Relaxed structures from a DFT study of gaseous GaMe(NHtBu); name: (tert-butylamido)(methyl)gallium

They can include metastable forms and fragments. An ion may have rearranged or come apart. Learned potentials proposed many of the starting structures.

The neutral form of GaMe(NHtBu) (5 C, 1 Ga, 13 H and 1 N atoms, doublet), relaxed in ωB97X-D3(BJ):
20
pbc="F F F"
Ga -0.642 -0.118 2.05
C -1.733 1.191 3.088
H -2.652 0.713 3.462
H -2.007 2.043 2.445
H -1.165 1.562 3.955
C 0.983 -1.618 -0.253
C 0.426 -0.288 -0.768
C 1.586 0.613 -1.22
C -0.514 -0.551 -1.956
N -0.315 0.368 0.309
H 0.168 -2.281 0.079
H 1.661 -1.454 0.601
H 1.546 -2.136 -1.044
H 2.156 0.154 -2.044
H 1.205 1.586 -1.572
H 2.273 0.802 -0.38
H -0.944 0.395 -2.325
H 0.019 -1.031 -2.793
H -1.345 -1.205 -1.647
H -0.706 1.254 0.011

The cation of GaMe(NHtBu) (5 C, 1 Ga, 13 H and 1 N atoms, charge +1, singlet), relaxed in ωB97X-D3(BJ):
20
pbc="F F F"
Ga -0.943 0.814 1.408
C -1.499 0.668 3.223
H -2.112 -0.238 3.346
H -2.095 1.553 3.494
H -0.614 0.61 3.873
C 0.567 -1.136 0.199
C 0.36 -0.083 -0.896
C 1.702 0.5 -1.348
C -0.413 -0.674 -2.077
N -0.454 0.992 -0.266
H -0.403 -1.558 0.534
H 1.122 -0.712 1.061
H 1.162 -1.992 -0.15
H 2.321 -0.279 -1.818
H 1.547 1.298 -2.09
H 2.257 0.923 -0.497
H -0.613 0.1 -2.835
H 0.172 -1.472 -2.56
H -1.376 -1.095 -1.751
H -0.687 1.781 -0.853

The anion of GaMe(NHtBu) (5 C, 1 Ga, 13 H and 1 N atoms, charge -1, singlet), relaxed in ωB97X-D3(BJ):
20
pbc="F F F"
Ga -0.461 1.794 1.496
C -1.597 0.898 3.01
H -1.186 -0.082 3.323
H -2.621 0.725 2.62
H -1.69 1.539 3.906
C 1.041 -1.622 -0.723
C 0.423 -0.211 -0.704
C 1.511 0.812 -1.06
C -0.688 -0.145 -1.777
N -0.101 0.09 0.617
H 0.278 -2.38 -0.471
H 1.844 -1.688 0.029
H 1.461 -1.878 -1.714
H 1.921 0.624 -2.069
H 1.101 1.833 -1.021
H 2.33 0.763 -0.325
H -1.129 0.864 -1.785
H -0.311 -0.378 -2.792
H -1.492 -0.861 -1.533
H -0.634 -0.696 0.975

The neutral form of Ga(NHtBu) (4 C, 1 Ga, 10 H and 1 N atoms, singlet), relaxed in ωB97X-D3(BJ):
16
pbc="F F F"
Ga 2.173 -2.069 0.545
C -0.429 0.95 1.123
C -0.013 -0.076 0.057
C -1.213 -0.392 -0.851
C 1.131 0.498 -0.788
N 0.475 -1.299 0.695
H 0.426 1.193 1.773
H -1.232 0.541 1.757
H -0.799 1.882 0.664
H -0.925 -1.118 -1.626
H -2.035 -0.832 -0.262
H -1.597 0.517 -1.343
H 1.444 -0.223 -1.563
H 0.827 1.425 -1.298
H 2.003 0.735 -0.155
H -0.238 -1.733 1.272

The cation of Ga(NHtBu) (4 C, 1 Ga, 10 H and 1 N atoms, charge +1, doublet), relaxed in ωB97X-D3(BJ):
16
pbc="F F F"
Ga 2.446 -2.047 0.437
C -0.451 0.946 1.143
C -0.024 -0.059 0.05
C -1.232 -0.414 -0.846
C 1.148 0.479 -0.777
N 0.406 -1.273 0.71
H 0.385 1.186 1.815
H -1.29 0.555 1.739
H -0.781 1.875 0.655
H -0.959 -1.156 -1.611
H -2.07 -0.804 -0.25
H -1.57 0.5 -1.356
H 1.456 -0.244 -1.554
H 0.867 1.404 -1.299
H 2.013 0.724 -0.136
H -0.345 -1.674 1.281
